Relaxed surfaces of FeSiAl4 (I4/mcm)

Miller indices refer to the conventional cell with roughly a = 6.2 Å, c = 9.3 Å. A slab's termination, or an adsorbate's site, needn't be the most stable one. Unless it was free, the lattice is the bulk crystal's, which may come from another functional.

A (001) slab (24 Al, 6 Fe and 6 Si atoms), relaxed in r2SCAN:
36
Lattice="6.287 0 0 0 6.287 0 0 0 27.7421" pbc="T T F"
Si 0 0 7.179
Al 2.255 1.025 8.266
Al 5.262 2.255 8.266
Al 1.025 4.033 8.266
Al 4.033 5.262 8.266
Fe 3.144 3.144 9.318
Fe 0 0 9.385
Al 4.136 0.98 10.237
Al 0.98 2.151 10.237
Al 5.307 4.136 10.237
Al 2.151 5.307 10.237
Si 0 0 11.62
Si 3.144 3.144 11.57
Al 4.112 0.986 12.905
Al 0.986 2.175 12.905
Al 5.301 4.112 12.905
Al 2.175 5.301 12.905
Fe 0 0 13.871
Fe 3.144 3.144 13.871
Al 2.175 0.986 14.837
Al 5.301 2.175 14.837
Al 0.986 4.112 14.837
Al 4.112 5.301 14.837
Si 0 0 16.122
Si 3.144 3.144 16.172
Al 2.151 0.98 17.505
Al 5.307 2.151 17.505
Al 0.98 4.136 17.505
Al 4.136 5.307 17.505
Fe 0 0 18.357
Fe 3.144 3.144 18.424
Al 4.033 1.025 19.476
Al 1.025 2.255 19.476
Al 5.262 4.033 19.476
Al 2.255 5.262 19.476
Si 0 0 20.563

A (114) slab (48 Al, 12 Fe and 12 Si atoms), relaxed in r2SCAN:
72
Lattice="8.8912 0 0 4.4456 9.9805 0 0 0 26.6986" pbc="T T F"
Al 11.114 5.105 7.45
Al 6.668 3.727 7.839
Al 4.077 7.232 8.079
Al 9.26 7.232 8.079
Al 3.55 2.634 8.33
Al 9.787 2.634 8.33
Si 4.354 9.7 8.349
Si 8.983 9.7 8.349
Fe 4.442 4.985 8.492
Fe 8.895 4.985 8.492
Al 6.668 1.279 8.743
Al 6.668 6.122 8.731
Al 6.668 9.551 9.67
Al 2.223 4.513 9.9
Al 5.264 3.331 10.132
Al 8.073 3.331 10.132
Fe 4.428 0.954 10.256
Fe 8.909 0.954 10.256
Si 4.447 5.955 10.457
Si 8.89 5.955 10.457
Al 9.768 8.524 10.498
Al 12.46 8.524 10.498
Al 2.223 1.97 10.693
Al 6.668 7.316 11.189
Al 6.668 0.785 11.342
Al 11.114 6.041 11.961
Al 5.296 9.444 12.168
Al 8.041 9.444 12.168
Si 4.416 1.987 12.282
Si 8.92 1.987 12.282
Fe 4.458 7.083 12.418
Fe 8.879 7.083 12.418
Al 5.296 4.597 12.501
Al 8.041 4.597 12.501
Al 11.114 8.405 12.889
Al 2.223 3.427 12.976
Al 6.668 6.713 13.723
Al 6.668 1.734 13.809
Al 3.595 5.542 14.198
Al 9.742 5.542 14.198
Fe 4.433 3.056 14.281
Fe 8.904 3.056 14.281
Si 4.475 8.153 14.417
Si 8.862 8.153 14.417
Al 0.85 0.696 14.531
Al 3.595 0.696 14.531
Al 6.668 4.099 14.738
Al 11.114 9.355 15.357
Al 2.223 2.823 15.51
Al 6.668 8.169 16.006
Al 5.322 1.615 16.2
Al 8.015 1.615 16.2
Si 4.444 4.185 16.242
Si 8.893 4.185 16.242
Fe 4.463 9.185 16.443
Fe 8.873 9.185 16.443
Al 3.627 6.808 16.566
Al 9.71 6.808 16.566
Al 6.668 5.626 16.798
Al 2.223 0.588 17.028
Al 2.223 4.017 17.968
Al 11.114 8.861 17.956
Fe 4.45 5.154 18.206
Fe 8.887 5.154 18.206
Si 4.538 0.44 18.35
Si 8.799 0.44 18.35
Al 5.341 7.506 18.368
Al 7.996 7.506 18.368
Al 4.814 2.908 18.619
Al 8.523 2.908 18.619
Al 11.114 6.413 18.859
Al 6.668 5.035 19.249
